Relaxed structures from a DFT study of CH3C adsorbed on Ru(0001)

They can include metastable forms and reference structures, such as a clean host or a free molecule. Learned potentials proposed many of the starting structures, and made any amorphous part.

A slab (C2H3Ru64), relaxed in rev-vdW-DF2 with the first 32 atoms held:
69
Lattice="10.8425 0 0 -5.4212 9.3898 0 0 0 22.5" pbc="T T F"
Ru 0 1.565 6
Ru 2.711 1.565 6
Ru 5.421 1.565 6
Ru 8.132 1.565 6
Ru -1.355 3.912 6
Ru 1.355 3.912 6
Ru 4.066 3.912 6
Ru 6.777 3.912 6
Ru -2.711 6.26 6
Ru 0 6.26 6
Ru 2.711 6.26 6
Ru 5.421 6.26 6
Ru -4.066 8.607 6
Ru -1.355 8.607 6
Ru 1.355 8.607 6
Ru 4.066 8.607 6
Ru 1.355 0.783 8.138
Ru 4.066 0.783 8.138
Ru 6.777 0.783 8.138
Ru 9.487 0.783 8.138
Ru 0 3.13 8.138
Ru 2.711 3.13 8.138
Ru 5.421 3.13 8.138
Ru 8.132 3.13 8.138
Ru -1.355 5.477 8.138
Ru 1.355 5.477 8.138
Ru 4.066 5.477 8.138
Ru 6.777 5.477 8.138
Ru -2.711 7.825 8.138
Ru 0 7.825 8.138
Ru 2.711 7.825 8.138
Ru 5.421 7.825 8.138
Ru 0.007 6.256 10.25
Ru 0.007 1.551 10.269
Ru 2.717 1.559 10.266
Ru 5.427 1.561 10.269
Ru 8.14 1.561 10.266
Ru -1.346 3.916 10.273
Ru 1.355 3.914 10.277
Ru 4.072 3.909 10.268
Ru 6.783 3.91 10.269
Ru -2.695 6.255 10.275
Ru 2.71 6.259 10.277
Ru 5.43 6.257 10.266
Ru -4.07 8.61 10.269
Ru -1.343 8.597 10.275
Ru 1.357 8.598 10.274
Ru 4.081 8.608 10.269
Ru 1.37 0.79 12.332
Ru 4.075 0.763 12.335
Ru 6.773 0.765 12.334
Ru 9.482 0.785 12.33
Ru 0.002 3.083 12.33
Ru 2.7 3.144 12.335
Ru 5.424 3.128 12.329
Ru 8.145 3.142 12.334
Ru 4.049 5.479 12.334
Ru 6.798 5.479 12.335
Ru -2.744 7.844 12.329
Ru 2.752 7.848 12.33
Ru 5.423 7.809 12.332
Ru -1.423 5.436 12.408
Ru 1.424 5.437 12.402
Ru 0.003 7.904 12.408
C 0.004 6.258 13.589
C -0.004 6.263 15.092
H -0.143 5.243 15.486
H 0.947 6.657 15.487
H -0.823 6.893 15.478

A slab (C2H3Ru64), relaxed in rev-vdW-DF2 with the first 32 atoms held:
69
Lattice="10.8425 0 0 -5.4212 9.3898 0 0 0 22.5" pbc="T T F"
Ru 0 1.565 6
Ru 2.711 1.565 6
Ru 5.421 1.565 6
Ru 8.132 1.565 6
Ru -1.355 3.912 6
Ru 1.355 3.912 6
Ru 4.066 3.912 6
Ru 6.777 3.912 6
Ru -2.711 6.26 6
Ru 0 6.26 6
Ru 2.711 6.26 6
Ru 5.421 6.26 6
Ru -4.066 8.607 6
Ru -1.355 8.607 6
Ru 1.355 8.607 6
Ru 4.066 8.607 6
Ru 1.355 0.783 8.138
Ru 4.066 0.783 8.138
Ru 6.777 0.783 8.138
Ru 9.487 0.783 8.138
Ru 0 3.13 8.138
Ru 2.711 3.13 8.138
Ru 5.421 3.13 8.138
Ru 8.132 3.13 8.138
Ru -1.355 5.477 8.138
Ru 1.355 5.477 8.138
Ru 4.066 5.477 8.138
Ru 6.777 5.477 8.138
Ru -2.711 7.825 8.138
Ru 0 7.825 8.138
Ru 2.711 7.825 8.138
Ru 5.421 7.825 8.138
Ru 8.136 1.552 10.234
Ru 0.014 6.263 10.234
Ru 5.418 6.262 10.232
Ru 0.001 1.558 10.268
Ru 2.716 1.562 10.263
Ru 5.433 1.56 10.268
Ru -1.355 3.913 10.277
Ru 1.362 3.915 10.268
Ru 4.073 3.915 10.268
Ru 6.788 3.911 10.278
Ru -2.704 6.251 10.278
Ru 2.719 6.255 10.273
Ru -4.064 8.6 10.268
Ru -1.345 8.6 10.268
Ru 1.36 8.604 10.27
Ru 4.075 8.603 10.273
Ru 1.355 0.781 12.329
Ru 4.065 0.783 12.327
Ru 6.781 0.792 12.328
Ru 9.487 0.792 12.327
Ru 0.03 3.113 12.331
Ru 2.712 3.131 12.329
Ru 5.395 3.109 12.334
Ru 1.347 5.473 12.327
Ru 4.077 5.471 12.328
Ru -0.006 7.816 12.328
Ru 2.711 7.824 12.331
Ru 5.432 7.819 12.328
Ru -2.705 7.858 12.334
Ru 8.137 3.146 12.428
Ru -1.366 5.464 12.428
Ru 6.791 5.469 12.419
C -2.712 4.696 13.754
C -2.706 4.694 15.246
H -1.827 4.156 15.635
H 7.232 4.202 15.641
H -2.679 5.723 15.64
